Relaxed structures from a DFT study of Ta on Si's site in SiGe (F-43m)

They can include metastable forms and reference structures, such as a clean host or a free molecule. Learned potentials proposed many of the starting structures, and made any amorphous part.

A periodic cell (Ge128Si127Ta, charge -1, net moment 2 μB), relaxed in r2SCAN:
256
Lattice="-11.0935 11.0935 11.0935 11.0935 -11.0935 11.0935 11.0935 11.0935 -11.0935" pbc="T T T"
Si 9.688 6.969 -6.926
Ge 8.32 5.554 -5.548
Ge 11.092 8.331 -5.542
Ge 8.316 11.098 -5.544
Ge 5.539 13.87 -5.539
Si 6.932 6.935 -4.161
Si 12.481 6.907 -4.195
Si 4.155 9.704 -4.157
Si 9.708 9.715 -4.156
Si 6.926 12.478 -4.156
Si 4.152 15.255 -4.149
Ge 5.549 5.54 -2.778
Ge 11.093 5.544 -2.785
Ge 16.629 5.549 -2.787
Ge 2.766 8.324 -2.766
Ge 8.32 8.322 -2.775
Ge 13.866 8.304 -2.795
Ge 5.528 11.101 -2.77
Ge 8.309 13.866 -2.768
Ge 2.766 13.885 -2.746
Si 4.16 1.389 -1.388
Si 9.709 1.389 -1.388
Si 6.938 4.154 -1.391
Si 12.481 4.166 -1.39
Si 18.017 4.161 -1.397
Si 4.151 6.919 -1.398
Si 9.71 6.932 -1.392
Si 1.424 9.722 -1.351
Si 6.933 9.717 -1.396
Si 12.482 9.698 -1.399
Si 4.132 12.459 -1.366
Si 6.917 15.248 -1.379
Ge 2.775 0.003 0.001
Ge 8.323 0.005 0
Ge 13.861 0.001 -0.001
Ge 19.41 0.005 0.001
Ge 5.549 2.773 0
Ge 11.1 2.772 -0.002
Ge 16.633 2.775 -0.005
Ge 2.768 5.541 0
Ge 8.335 5.53 -0.005
Ge 13.87 5.553 -0.003
Ge 5.592 8.265 -0.026
Ge 11.093 8.32 -0.004
Ge 8.314 11.099 0.002
Ge 5.505 13.875 -0.004
Ge 2.778 16.688 -0.044
Ge 2.69 11.186 0.063
Ge 0.248 13.903 0.249
Si 4.201 9.662 1.312
Si 4.161 -1.382 1.391
Si 15.247 -1.381 1.389
Si 20.797 -1.379 1.386
Si 1.389 1.388 1.39
Si 6.935 1.388 1.391
Si 12.475 1.382 1.389
Si 18.02 1.39 1.385
Si 4.159 4.158 1.387
Si 9.717 4.152 1.39
Si 15.248 4.16 1.387
Si 1.37 6.934 1.37
Si 6.958 6.905 1.396
Si 12.481 6.935 1.386
Si -1.352 9.722 1.425
Si 9.704 9.706 1.384
Si 6.914 12.494 1.371
Si 4.03 15.205 1.353
Si 1.378 18.033 1.379
Ge 2.258 13.768 2.259
Ge 0.062 11.186 2.69
Ta 2.69 11.238 2.69
Ge 5.47 16.592 2.74
Ge 13.863 -2.77 2.778
Ge 19.398 -2.753 2.775
Ge 0 0.003 2.775
Ge 5.55 0.002 2.78
Ge 11.085 -0.007 2.777
Ge 16.63 0.009 2.776
Ge 2.782 2.771 2.783
Ge 8.325 2.771 2.779
Ge 13.862 2.771 2.776
Ge 19.408 2.774 2.773
Ge -0.001 5.541 2.768
Ge 5.549 5.538 2.779
Ge 11.103 5.54 2.776
Ge -2.767 8.324 2.767
Ge 2.768 8.279 2.769
Ge 8.339 8.3 2.776
Ge 5.603 11.063 2.773
Ge -2.747 13.885 2.767
Ge 8.311 13.865 2.763
Ge -0.045 16.688 2.779
Ge 2.766 19.416 2.766
Si 1.352 15.205 4.031
Si -1.367 12.458 4.133
Si 6.917 15.265 4.128
Si 4.146 18.017 4.147
Si 9.703 -4.15 4.167
Si 15.253 -4.16 4.159
Si 1.39 -1.382 4.162
Si 6.934 -1.387 4.169
Si 12.478 -1.384 4.168
Si 18.016 -1.375 4.162
Si -1.389 1.389 4.161
Si 4.177 1.389 4.178
Si 9.709 1.385 4.171
Si 15.246 1.389 4.167
Si 1.387 4.158 4.16
Si 6.938 4.155 4.17
Si 12.482 4.155 4.168
Si 18.019 4.157 4.162
Si -1.399 6.919 4.152
Si 4.168 6.932 4.169
Si 9.72 6.921 4.168
Si -4.158 9.704 4.156
Si 1.311 9.663 4.202
Si 6.95 9.674 4.165
Si 4.188 12.483 4.188
Si 9.701 12.482 4.152
Si -4.15 15.255 4.153
Ge 13.864 -5.547 5.545
Ge 5.538 -2.782 5.538
Ge 16.636 -2.771 5.548
Ge -0.001 2.773 5.55
Ge -2.779 5.54 5.55
Ge 2.778 5.538 5.55
Ge 11.099 8.326 5.543
Ge -2.771 11.101 5.529
Ge 8.321 11.088 5.539
Ge -5.54 13.87 5.54
Ge -0.005 13.875 5.506
Ge 2.739 16.592 5.47
Ge 11.09 -2.762 5.563
Ge 2.779 0.002 5.551
Ge 8.327 -0.003 5.564
Ge 13.86 0.005 5.558
Ge 5.577 2.766 5.578
Ge 11.098 2.769 5.561
Ge 8.328 5.536 5.557
Ge 13.868 5.549 5.55
Ge -0.027 8.265 5.593
Ge 5.555 8.307 5.556
Ge 2.772 11.063 5.603
Ge 5.552 13.898 5.553
Si 6.931 -4.153 6.931
Si 12.48 -4.16 6.936
Si 4.168 -1.387 6.935
Si 1.39 1.388 6.936
Si -1.392 4.154 6.939
Si 4.169 4.155 6.939
Si -4.162 6.934 6.933
Si 6.941 6.925 6.941
Si 12.481 6.944 6.93
Si -1.397 9.717 6.934
Si 9.708 9.708 6.932
Si -4.157 12.478 6.927
Si 1.37 12.494 6.914
Si 6.922 12.466 6.923
Si -1.38 15.248 6.918
Si 4.128 15.265 6.918
Si 9.721 -1.364 6.967
Si 6.982 1.393 6.982
Si 12.485 1.393 6.959
Si 9.714 4.156 6.953
Si 1.396 6.905 6.959
Si 4.164 9.674 6.951
Ge 11.085 -5.546 8.317
Ge 8.322 -2.768 8.323
Ge 0 0.006 8.324
Ge 5.563 -0.003 8.328
Ge 2.778 2.771 8.326
Ge -0.006 5.53 8.336
Ge 5.557 5.536 8.329
Ge -5.549 5.554 8.321
Ge 11.099 5.559 8.315
Ge -2.776 8.322 8.321
Ge 2.776 8.3 8.34
Ge 8.321 8.324 8.322
Ge -5.545 11.098 8.317
Ge 0.001 11.099 8.314
Ge 5.538 11.088 8.321
Ge -2.769 13.866 8.31
Ge 2.762 13.865 8.312
Ge 8.309 13.865 8.31
Ge 11.113 0.018 8.375
Ge 8.404 2.755 8.405
Si 12.475 -6.936 9.701
Si 4.166 -4.151 9.704
Si 9.709 -4.153 9.71
Si 6.966 -1.364 9.722
Si -1.389 1.39 9.71
Si 4.17 1.385 9.71
Si 1.389 4.152 9.717
Si 6.952 4.156 9.715
Si 12.46 4.188 9.725
Si -1.393 6.932 9.71
Si 4.168 6.921 9.721
Si 9.705 6.937 9.706
Si -6.927 6.969 9.689
Si -4.157 9.715 9.709
Si 1.383 9.706 9.705
Si 6.932 9.708 9.709
Si 4.152 12.482 9.702
Si 9.701 12.481 9.702
Si 9.865 1.448 9.865
Ge 11.091 -8.321 11.092
Ge 8.316 -5.546 11.086
Ge 5.563 -2.762 11.09
Ge 11.09 -2.755 11.091
Ge 2.776 -0.007 11.086
Ge 8.374 0.018 11.114
Ge -0.002 2.772 11.101
Ge 5.56 2.769 11.099
Ge -2.786 5.544 11.093
Ge 2.775 5.54 11.104
Ge 8.315 5.559 11.1
Ge -5.543 8.331 11.093
Ge -0.004 8.32 11.094
Ge 5.542 8.326 11.1
Ge 11.09 8.329 11.091
Si 9.7 -6.936 12.475
Si 6.935 -4.16 12.481
Si 4.167 -1.384 12.478
Si 1.388 1.382 12.476
Si 6.958 1.392 12.486
Si -1.39 4.166 12.482
Si 4.167 4.155 12.483
Si 9.724 4.188 12.46
Si -4.196 6.907 12.482
Si 1.386 6.935 12.482
Si 6.929 6.944 12.482
Si -1.399 9.698 12.483
Ge 5.545 -5.547 13.865
Ge 2.777 -2.77 13.864
Ge -0.002 0.001 13.862
Ge 5.557 0.005 13.861
Ge 2.775 2.771 13.863
Ge 5.549 5.549 13.869
Ge -0.004 5.553 13.871
Ge -2.795 8.304 13.866
Si 1.388 -1.381 15.248
Si 4.167 1.389 15.247
Si 1.386 4.16 15.249
Si 4.158 -4.16 15.254
Ge 5.547 -2.771 16.637
Ge 2.775 0.009 16.631
Ge -0.006 2.775 16.634
Ge -2.787 5.549 16.63
Si 4.161 -1.375 18.017
Si 1.385 1.39 18.021
Si -1.398 4.161 18.018
Si 4.162 4.157 18.02
Ge 2.774 -2.753 19.399
Ge 0 0.005 19.41
Ge 2.773 2.774 19.409
Si 1.385 -1.38 20.798

A periodic cell (Ge128Si127Ta, charge -1, net moment 2 μB), relaxed in HSE06:
256
Lattice="-11.1025 11.1025 11.1025 11.1025 -11.1025 11.1025 11.1025 11.1025 -11.1025" pbc="T T T"
Ge 8.326 8.326 -8.326
Si 6.94 9.715 -6.941
Si 12.49 9.712 -6.939
Si 6.937 15.264 -6.939
Ge 5.552 8.326 -5.553
Ge 11.101 8.326 -5.551
Ge 8.338 11.103 -5.562
Ge 5.551 13.879 -5.55
Ge 13.874 5.576 -5.526
Si 15.268 4.166 -4.163
Si 6.941 6.937 -4.166
Si 4.165 9.712 -4.164
Si 9.716 9.714 -4.165
Si 6.956 12.49 -4.181
Si 4.159 15.262 -4.16
Si 12.49 6.956 -4.146
Ge 2.774 2.776 -2.775
Ge 8.326 2.776 -2.776
Ge 5.552 5.55 -2.776
Ge 11.101 5.552 -2.776
Ge 8.328 8.326 -2.776
Ge 5.576 11.106 -2.8
Ge 2.774 13.877 -2.769
Ge 5.548 16.652 -2.773
Si 4.156 1.388 -1.38
Si 15.265 1.388 -1.39
Si 1.388 4.166 -1.387
Si 6.94 4.162 -1.388
Si 12.49 4.163 -1.39
Si 4.166 6.938 -1.39
Si 9.716 6.937 -1.388
Si 6.939 9.712 -1.39
Si 4.19 12.477 -1.414
Si 9.712 12.49 -1.387
Si 6.935 15.262 -1.384
Si 4.159 18.038 -1.384
Si 1.387 20.815 -1.387
Ge 2.846 11.031 -0.071
Ge 2.772 -0.002 0.003
Ge 8.327 0.001 -0.001
Ge 13.874 0.003 -0.002
Ge 19.429 -0.001 0.001
Ge 0.003 2.778 0.003
Ge 5.55 2.776 0.001
Ge 11.105 2.772 -0.002
Ge 16.652 2.775 -0.001
Ge 8.338 5.54 0.001
Ge 2.775 5.555 0
Ge 13.877 5.55 -0.001
Ge 0.001 8.333 0.002
Ge 5.576 8.302 0.004
Ge 11.101 8.327 0.001
Ge 8.323 11.102 0
Ge 5.545 13.877 0.002
Ge 2.773 16.648 0.001
Ge -0.001 19.426 0
Si 4.162 -1.39 1.388
Si 9.721 -1.381 1.388
Si 15.258 -1.381 1.388
Si 1.387 1.388 1.388
Si 6.938 1.388 1.388
Si 12.49 1.388 1.388
Si 18.041 1.388 1.388
Si -1.388 4.166 1.389
Si 4.163 4.166 1.387
Si 9.721 4.156 1.389
Si 15.258 4.156 1.388
Si 1.387 6.943 1.388
Si 6.956 6.921 1.387
Si 12.49 6.939 1.388
Si 4.19 9.688 1.375
Si 9.712 9.715 1.387
Ta 1.386 12.49 1.387
Si 6.934 12.49 1.388
Si 4.189 15.293 1.401
Si 1.387 18.037 1.388
Si -1.388 20.815 1.387
Ge 8.338 -2.764 2.775
Ge 13.876 -2.775 2.777
Ge 0.003 -0.002 2.773
Ge 5.55 -0.001 2.775
Ge 11.105 0.003 2.778
Ge 16.652 0.001 2.777
Ge -2.775 2.776 2.775
Ge 2.772 2.777 2.773
Ge 8.327 2.774 2.777
Ge 13.874 2.772 2.778
Ge 16.642 5.54 2.776
Ge -0.001 5.554 2.776
Ge 5.551 5.552 2.776
Ge 11.103 5.55 2.777
Ge 2.774 8.333 2.775
Ge 8.326 8.326 2.776
Ge -0.071 11.032 2.847
Ge 5.544 11.104 2.774
Ge -2.77 13.877 2.775
Ge 2.846 13.949 2.846
Ge 8.323 13.878 2.776
Ge 0 16.648 2.774
Ge 2.775 19.426 2.776
Si 4.165 -4.163 4.166
Si 9.716 -4.162 4.164
Si 6.94 -1.386 4.164
Si 12.49 -1.388 4.166
Si -1.381 1.388 4.156
Si 4.156 1.387 4.156
Si 9.714 1.388 4.166
Si 15.265 1.387 4.166
Si 1.387 4.165 4.163
Si 6.937 4.163 4.162
Si 12.489 4.163 4.166
Si -1.391 6.938 4.166
Si 4.159 6.943 4.16
Si 9.714 6.941 4.162
Si 15.264 6.937 4.164
Si -4.165 9.712 4.166
Si 1.374 9.688 4.191
Si 6.935 9.718 4.16
Si -1.415 12.477 4.19
Si 4.189 12.504 4.19
Si 9.712 12.491 4.163
Si -4.161 15.262 4.16
Si 1.4 15.293 4.19
Si -1.385 18.038 4.16
Ge 5.539 2.775 5.54
Ge 8.325 5.552 5.55
Ge 5.548 8.329 5.549
Ge 11.102 8.338 5.54
Ge 2.774 11.104 5.545
Ge 0.001 13.877 5.545
Ge -2.774 16.652 5.549
Ge 8.328 -5.551 5.552
Ge 5.552 -2.774 5.552
Ge 11.101 -2.776 5.552
Ge 2.774 -0.001 5.551
Ge 8.326 -0.001 5.552
Ge 13.878 0 5.555
Ge 0 2.776 5.551
Ge 11.102 2.776 5.555
Ge -2.777 5.55 5.552
Ge 2.776 5.552 5.552
Ge 13.878 5.552 5.552
Ge -5.553 8.326 5.553
Ge 0.003 8.302 5.577
Ge -2.801 11.106 5.577
Ge 8.326 11.102 5.552
Ge -5.551 13.879 5.552
Ge 5.576 13.874 5.576
Si 9.716 -6.939 6.941
Si 6.941 -4.161 6.942
Si 12.49 -4.181 6.922
Si 4.163 -1.386 6.941
Si 9.718 -1.384 6.943
Si 1.387 1.388 6.939
Si 6.921 1.388 6.922
Si 12.49 1.388 6.944
Si -1.389 4.162 6.941
Si 4.161 4.163 6.938
Si 9.711 4.166 6.938
Si -4.166 6.937 6.942
Si 6.936 6.941 6.937
Si 12.489 6.956 6.922
Si -6.941 9.715 6.941
Si -1.391 9.712 6.94
Si 4.159 9.719 6.936
Si 9.714 9.716 6.937
Si 1.387 12.49 6.935
Si -6.94 15.264 6.938
Si -1.385 15.262 6.935
Si 1.387 6.921 6.957
Si -4.182 12.49 6.957
Si 6.956 12.491 6.957
Ge 8.338 -8.327 8.338
Ge 5.551 -5.551 8.329
Ge 11.101 -5.551 8.327
Ge 2.775 -2.765 8.338
Ge 8.328 -2.774 8.329
Ge 13.874 -2.801 8.302
Ge -0.001 0.001 8.328
Ge 5.551 -0.001 8.327
Ge 11.103 0.001 8.333
Ge -2.777 2.776 8.327
Ge 2.776 2.774 8.328
Ge 8.301 2.772 8.302
Ge 0 5.54 8.339
Ge 5.549 5.552 8.326
Ge 11.105 5.576 8.302
Ge -8.327 8.326 8.327
Ge -2.777 8.326 8.329
Ge 2.776 8.326 8.327
Ge 8.325 8.329 8.326
Ge -5.563 11.103 8.339
Ge -0.001 11.102 8.324
Ge 5.551 11.102 8.326
Ge 2.775 13.878 8.324
Si 9.721 -9.715 9.722
Si 6.94 -6.939 9.717
Si 4.163 -4.162 9.717
Si 9.718 -4.16 9.719
Si 1.387 -1.381 9.722
Si 6.942 -1.384 9.719
Si 12.503 -1.415 9.688
Si 4.165 1.388 9.715
Si 9.687 1.401 9.688
Si 1.388 4.156 9.722
Si 6.937 4.166 9.712
Si 12.476 4.19 9.688
Si -1.389 6.937 9.717
Si 4.161 6.941 9.715
Si 9.711 6.94 9.712
Si -4.166 9.714 9.717
Si 1.387 9.715 9.713
Si 6.937 9.716 9.715
Si -1.388 12.49 9.713
Ge 11.03 2.847 11.031
Ge 8.326 -5.551 11.102
Ge 5.551 -2.776 11.102
Ge 2.777 0.003 11.106
Ge 8.332 0.001 11.104
Ge -0.002 2.772 11.106
Ge 5.554 2.776 11.103
Ge -2.777 5.551 11.102
Ge 2.776 5.55 11.104
Ge 8.301 5.576 11.106
Ge -5.552 8.326 11.102
Ge 0 8.327 11.102
Ge 5.539 8.338 11.103
Si 6.921 -4.181 12.491
Si 4.165 -1.388 12.491
Si 9.687 -1.414 12.504
Si 1.387 1.388 12.491
Si 6.943 1.388 12.491
Si -1.391 4.163 12.491
Si 4.165 4.163 12.49
Si 9.687 4.19 12.477
Si 1.387 6.939 12.491
Si -4.147 6.956 12.491
Si 6.921 6.956 12.49
Ge 2.776 -2.775 13.877
Ge 8.301 -2.801 13.875
Ge -0.002 0.003 13.875
Ge 5.554 0 13.879
Ge 2.777 2.772 13.875
Ge -5.527 5.576 13.875
Ge -0.001 5.55 13.877
Ge 5.551 5.552 13.879
Si 1.388 -1.381 15.259
Si 4.165 1.387 15.266
Si -4.163 4.166 15.269
Si 1.387 4.156 15.259
Si 4.163 6.937 15.265
Ge 2.775 5.54 16.643
Ge 2.776 0.001 16.653
Ge -0.001 2.775 16.653
Si 1.387 1.388 18.042
Ge 0 -0.001 19.43

A periodic cell (Ge128Si127Ta, charge +1), relaxed in DD-r2SCAN (7.7% exact exchange):
256
Lattice="-11.077 11.077 11.077 11.077 -11.077 11.077 11.077 11.077 -11.077" pbc="T T T"
Ge 11.062 11.087 -8.294
Ge 8.298 13.844 -8.299
Si 9.655 6.964 -6.886
Si 9.667 12.462 -6.898
Si 6.919 15.232 -6.911
Ge 8.282 5.569 -5.513
Ge 13.917 5.602 -5.491
Ge 5.524 8.324 -5.527
Ge 11.076 8.333 -5.526
Ge 8.268 11.085 -5.499
Ge 5.525 13.848 -5.517
Si 9.657 4.207 -4.11
Si 6.9 6.945 -4.131
Si 12.451 6.944 -4.138
Si 4.139 9.699 -4.134
Si 9.679 9.705 -4.138
Si 6.861 12.457 -4.092
Si 4.135 15.212 -4.116
Ge 8.306 2.769 -2.756
Ge 5.533 5.53 -2.764
Ge 8.296 8.324 -2.755
Ge 8.286 13.848 -2.756
Ge 5.532 16.613 -2.763
Ge 11.079 5.561 -2.744
Ge 5.438 11.089 -2.669
Ge 2.738 13.824 -2.714
Si 9.7 1.382 -1.384
Si 17.993 4.14 -1.385
Si 6.919 4.153 -1.376
Si 12.464 4.155 -1.381
Si 4.152 6.91 -1.383
Si 9.682 6.94 -1.368
Si 1.388 9.629 -1.388
Si 6.903 9.699 -1.37
Si 9.681 12.467 -1.379
Si 6.885 15.212 -1.366
Si 3.975 12.408 -1.206
Ge 2.772 0.005 -0.003
Ge 19.377 0.007 -0.002
Ge 5.54 2.761 0.003
Ge 11.084 2.766 0.001
Ge 16.606 2.764 -0.001
Ge 2.771 5.52 -0.002
Ge 8.316 5.529 0.006
Ge 13.851 5.541 0.003
Ge 5.553 8.279 -0.001
Ge 11.076 8.315 0.011
Ge 8.296 11.082 0.006
Ge 5.483 13.824 0.031
Ge 2.769 16.617 0
Ge 0 19.406 0
Ge 0.076 13.779 0.056
Ge 2.529 10.954 0.24
Si -1.233 9.74 1.333
Si 4.162 -1.376 1.376
Si 9.698 -1.384 1.384
Si 15.225 -1.381 1.39
Si 20.765 -1.37 1.386
Si 1.38 1.385 1.389
Si 6.93 1.38 1.384
Si 12.471 1.388 1.388
Si 17.992 1.386 1.388
Si -1.389 4.144 1.39
Si 4.156 4.142 1.386
Si 9.701 4.146 1.388
Si 15.246 4.167 1.388
Si 1.392 6.904 1.377
Si 6.931 6.905 1.389
Si 12.462 6.923 1.387
Si 4.157 9.629 1.381
Si 9.684 9.697 1.387
Si 6.905 12.458 1.394
Si 4.128 15.243 1.417
Si 1.397 18.021 1.372
Ge 0.596 11.154 2.173
Ta 0.129 13.717 2.64
Ge -2.676 8.36 2.733
Ge 2.713 13.779 2.693
Ge 8.312 -2.768 2.768
Ge 13.835 -2.762 2.77
Ge 2.769 -2.748 2.769
Ge 19.372 -2.744 2.77
Ge 5.543 0.001 2.771
Ge 11.083 0.002 2.771
Ge 16.606 0.007 2.774
Ge 2.769 2.764 2.775
Ge 8.319 2.758 2.771
Ge 13.855 2.779 2.772
Ge 0.005 5.528 2.764
Ge 5.556 5.51 2.77
Ge 11.08 5.537 2.773
Ge 2.821 8.233 2.779
Ge 8.303 8.306 2.768
Ge 13.85 8.302 2.775
Ge 5.519 11.057 2.755
Ge 8.302 13.844 2.763
Ge -0.023 16.702 2.792
Si 1.436 9.74 4.002
Si 4.177 -4.123 4.134
Si -1.37 6.928 4.139
Si 4.137 12.47 4.131
Si 9.688 12.458 4.145
Si 9.695 -4.152 4.153
Si 15.214 -4.137 4.164
Si 1.383 -1.37 4.158
Si 6.932 -1.38 4.153
Si 12.459 -1.38 4.162
Si 17.984 -1.372 4.167
Si 4.158 1.384 4.157
Si 9.701 1.381 4.158
Si 15.225 1.39 4.165
Si 1.379 4.144 4.158
Si 6.936 4.138 4.155
Si 12.465 4.155 4.159
Si 4.179 6.871 4.169
Si 9.693 6.925 4.151
Si 6.912 9.688 4.151
Si -1.387 12.478 4.156
Si 1.375 15.322 4.248
Ge 0.036 8.36 5.445
Ge 8.312 -5.538 5.537
Ge 5.549 -2.755 5.547
Ge 11.078 -2.771 5.543
Ge 2.771 0.007 5.546
Ge 8.317 -0.004 5.544
Ge -0.009 2.767 5.548
Ge 5.547 2.765 5.544
Ge 11.083 2.767 5.544
Ge -2.762 5.546 5.531
Ge 2.771 5.52 5.546
Ge 8.309 5.539 5.534
Ge -5.52 8.307 5.528
Ge 5.535 8.299 5.537
Ge 11.078 8.309 5.534
Ge -2.763 11.042 5.532
Ge 2.768 11.065 5.497
Ge 8.302 11.074 5.529
Ge 5.542 13.843 5.515
Ge 13.84 0.005 5.55
Ge 13.852 5.529 5.553
Ge -0.028 13.898 5.624
Si 15.222 -6.924 6.927
Si 6.925 -4.156 6.921
Si 12.457 -4.172 6.915
Si 4.159 -1.376 6.929
Si 9.695 -1.389 6.934
Si 1.381 1.386 6.931
Si 6.933 1.38 6.928
Si 12.452 1.381 6.941
Si 4.154 4.14 6.93
Si -1.397 4.155 6.927
Si 9.696 4.159 6.917
Si -4.151 6.917 6.92
Si 6.925 6.921 6.921
Si 12.469 6.93 6.92
Si 1.387 6.953 6.88
Si -6.91 9.695 6.909
Si -1.344 9.68 6.9
Si 4.146 9.694 6.909
Si 9.693 9.697 6.914
Si 1.395 12.445 6.908
Si -4.136 12.478 6.905
Si 6.918 12.457 6.913
Si 4.172 15.208 6.93
Ge 11.076 -5.567 8.29
Ge 5.543 -5.537 8.31
Ge 2.779 -2.758 8.319
Ge 8.309 -2.778 8.311
Ge 13.847 -2.798 8.293
Ge -0.005 0.007 8.317
Ge 5.551 0.001 8.317
Ge 11.091 -0.021 8.327
Ge 2.77 2.764 8.317
Ge 8.331 2.766 8.304
Ge 5.536 5.54 8.303
Ge 11.077 5.546 8.3
Ge 0 5.558 8.28
Ge -8.299 8.313 8.302
Ge -2.759 8.307 8.289
Ge 2.767 8.309 8.295
Ge 8.299 8.322 8.297
Ge -5.523 11.077 8.292
Ge 0.005 11.076 8.304
Ge 5.529 11.078 8.295
Ge 2.762 13.842 8.304
Ge 8.302 13.842 8.299
Si 12.46 -6.935 9.69
Si 4.159 -4.154 9.696
Si 9.677 -4.206 9.667
Si 1.379 -1.381 9.698
Si 6.937 -1.383 9.7
Si 4.156 1.378 9.698
Si 9.715 1.393 9.709
Si 6.916 4.131 9.674
Si 1.381 4.167 9.677
Si 12.429 4.166 9.718
Si -6.923 6.929 9.692
Si -1.389 6.917 9.684
Si 4.15 6.923 9.687
Si 9.712 6.954 9.669
Si -9.684 9.701 9.684
Si -4.14 9.695 9.679
Si 1.384 9.685 9.69
Si 6.917 9.701 9.687
Si -6.914 12.462 9.683
Si 4.148 12.455 9.69
Si 9.689 12.461 9.688
Ge 11.067 -2.844 11.025
Ge 8.26 5.602 11.006
Ge 11.071 -8.313 11.077
Ge 8.3 -5.557 11.075
Ge 5.551 -2.768 11.079
Ge 2.771 -0.004 11.082
Ge 8.349 -0.012 11.078
Ge -0.003 2.779 11.068
Ge 5.542 2.765 11.084
Ge -2.784 5.529 11.071
Ge 2.766 5.541 11.072
Ge -5.533 8.313 11.068
Ge -0.006 8.302 11.073
Ge 5.527 8.319 11.067
Ge -2.763 11.074 11.075
Ge 2.764 11.073 11.075
Si 6.966 -4.124 12.459
Si 4.156 -1.392 12.462
Si 1.381 1.388 12.452
Si 6.938 1.368 12.451
Si -1.39 4.155 12.458
Si 4.15 4.155 12.459
Si 9.598 4.245 12.471
Si -4.151 6.93 12.454
Si 1.382 6.923 12.461
Si 6.907 6.944 12.472
Ge 5.566 -5.519 13.846
Ge -0.002 0.002 13.84
Ge 5.542 -0.001 13.841
Ge 2.768 2.766 13.839
Ge -5.531 5.546 13.846
Ge -0.004 5.537 13.843
Ge 5.513 5.561 13.844
Ge 8.222 2.821 13.874
Si 4.162 -4.16 15.235
Si 1.385 -1.384 15.225
Si 6.946 -1.397 15.19
Si 4.153 1.382 15.223
Si 1.381 4.146 15.222
Si -4.148 4.159 15.227
Si 6.879 4.207 15.266
Ge 2.771 -0.003 16.61
Ge -0.002 2.758 16.604
Ge 5.525 2.769 16.617
Ge 2.763 5.529 16.607
Si 1.385 1.381 17.993
Si -1.386 4.138 17.987
Ge -0.002 0.001 19.38
Ge 2.766 2.761 19.383
